Relaxed surfaces of ScPtSi2 (Pnma)

Miller indices refer to the conventional cell with roughly a = 6.4 Å, b = 4.1 Å, c = 10.4 Å. A slab's termination, or an adsorbate's site, needn't be the most stable one. Unless it was free, the lattice is the bulk crystal's, which may come from another functional.

A (100) slab (8 Pt, 8 Sc and 16 Si atoms), relaxed in r2SCAN:
32
Lattice="4.0935 0 0 0 10.4363 0 0 0 27.1291" pbc="T T F"
Si 1.023 3.149 7.493
Si 3.07 10.243 8.286
Pt 1.023 0.999 8.432
Sc 1.023 8.296 8.397
Si 1.023 5.11 9.027
Sc 3.07 3.179 9.343
Pt 3.07 6.336 9.412
Si 3.07 8.687 10.155
Si 1.023 1.676 10.643
Pt 1.023 4.006 11.404
Sc 1.023 7.209 11.434
Si 3.07 5.175 11.635
Si 1.023 0.007 12.404
Sc 3.07 2.042 12.522
Pt 3.07 9.183 12.534
Si 3.07 6.894 13.344
Si 1.023 3.543 13.786
Pt 1.023 1.253 14.595
Sc 1.023 8.394 14.607
Si 3.07 10.429 14.725
Si 1.023 5.261 15.494
Sc 3.07 3.227 15.695
Pt 3.07 6.431 15.725
Si 3.07 8.761 16.486
Si 1.023 1.749 16.974
Pt 1.023 4.1 17.717
Sc 1.023 7.257 17.786
Si 3.07 5.327 18.102
Sc 3.07 2.14 18.732
Pt 3.07 9.437 18.697
Si 1.023 0.193 18.843
Si 3.07 7.287 19.636

A (100) slab with O added as an adsorbate (1 O, 16 Pt, 16 Sc and 32 Si atoms), relaxed in r2SCAN with the first 32 atoms held:
65
Lattice="8.1871 0 0 0 10.4363 0 0 0 27.1291" pbc="T T F"
Si 1.023 3.149 6.243
Si 5.117 3.149 6.243
Si 3.07 10.243 7.036
Si 7.164 10.243 7.036
Sc 1.023 8.296 7.147
Sc 5.117 8.296 7.147
Pt 1.023 0.999 7.182
Pt 5.117 0.999 7.182
Si 1.023 5.11 7.777
Si 5.117 5.11 7.777
Sc 3.07 3.179 8.093
Sc 7.164 3.179 8.093
Pt 3.07 6.336 8.162
Pt 7.164 6.336 8.162
Si 3.07 8.687 8.905
Si 7.164 8.687 8.905
Si 1.023 1.676 9.393
Si 5.117 1.676 9.393
Pt 1.023 4.006 10.154
Pt 5.117 4.006 10.154
Sc 1.023 7.209 10.184
Sc 5.117 7.209 10.184
Si 3.07 5.175 10.385
Si 7.164 5.175 10.385
Si 1.023 0.007 11.154
Si 5.117 0.007 11.154
Sc 3.07 2.042 11.272
Sc 7.164 2.042 11.272
Pt 3.07 9.183 11.284
Pt 7.164 9.183 11.284
Si 3.07 6.894 12.094
Si 7.164 6.894 12.094
Si 5.117 3.546 12.546
Si 1.023 3.557 12.517
Pt 1.024 1.269 13.308
Pt 5.117 1.257 13.383
Sc 1.024 8.413 13.362
Sc 5.117 8.394 13.358
Si 3.071 0 13.472
Si 7.163 0 13.472
Si 1.024 5.317 14.153
Si 5.117 5.253 14.284
Sc 3.073 3.247 14.449
Sc 7.162 3.247 14.449
Pt 3.072 6.439 14.472
Pt 7.162 6.439 14.472
Si 3.061 8.765 15.233
Si 7.174 8.765 15.233
Si 1.024 1.752 15.633
Si 5.117 1.783 15.802
Pt 1.024 4.185 16.387
Pt 5.117 4.078 16.499
Sc 5.117 7.278 16.525
Sc 1.024 7.282 16.569
Si 3.095 5.345 16.845
Si 7.139 5.345 16.845
Si 5.117 0.118 17.488
Pt 3.065 9.446 17.461
Pt 7.17 9.446 17.46
Si 1.024 0.152 17.608
Sc 2.816 2.183 17.599
Sc 7.419 2.183 17.599
Si 3.118 7.289 18.398
Si 7.117 7.289 18.398
O 1.024 1.633 18.547

A (100) slab with O added as an adsorbate (1 O, 16 Pt, 16 Sc and 32 Si atoms), relaxed in r2SCAN with the first 32 atoms held:
65
Lattice="8.1871 0 0 0 10.4363 0 0 0 27.1291" pbc="T T F"
Si 1.023 3.149 6.243
Si 5.117 3.149 6.243
Si 3.07 10.243 7.036
Si 7.164 10.243 7.036
Sc 1.023 8.296 7.147
Sc 5.117 8.296 7.147
Pt 1.023 0.999 7.182
Pt 5.117 0.999 7.182
Si 1.023 5.11 7.777
Si 5.117 5.11 7.777
Sc 3.07 3.179 8.093
Sc 7.164 3.179 8.093
Pt 3.07 6.336 8.162
Pt 7.164 6.336 8.162
Si 3.07 8.687 8.905
Si 7.164 8.687 8.905
Si 1.023 1.676 9.393
Si 5.117 1.676 9.393
Pt 1.023 4.006 10.154
Pt 5.117 4.006 10.154
Sc 1.023 7.209 10.184
Sc 5.117 7.209 10.184
Si 3.07 5.175 10.385
Si 7.164 5.175 10.385
Si 1.023 0.007 11.154
Si 5.117 0.007 11.154
Sc 3.07 2.042 11.272
Sc 7.164 2.042 11.272
Pt 3.07 9.183 11.284
Pt 7.164 9.183 11.284
Si 3.07 6.894 12.094
Si 7.164 6.894 12.094
Si 1.023 3.547 12.526
Si 5.117 3.545 12.527
Pt 1.023 1.255 13.344
Sc 1.023 8.416 13.336
Sc 5.117 8.389 13.347
Pt 5.117 1.263 13.35
Si 3.075 10.434 13.482
Si 7.159 10.434 13.482
Si 1.023 5.27 14.216
Si 5.117 5.277 14.23
Sc 3.072 3.243 14.422
Sc 7.162 3.243 14.422
Pt 3.08 6.442 14.485
Pt 7.154 6.442 14.485
Si 3.097 8.762 15.243
Si 7.136 8.762 15.243
Si 1.023 1.783 15.721
Si 5.117 1.79 15.725
Sc 1.023 7.253 16.426
Pt 1.023 4.128 16.467
Pt 5.117 4.165 16.472
Sc 5.117 7.336 16.674
Si 3.063 5.345 16.851
Si 7.171 5.345 16.851
Pt 3.095 9.564 17.412
Pt 7.139 9.564 17.412
Sc 3.076 2.251 17.485
Sc 7.158 2.251 17.485
Si 1.023 0.235 17.557
Si 5.117 0.369 17.678
O 1.023 7.246 18.633
Si 2.715 7.556 18.576
Si 7.519 7.556 18.576
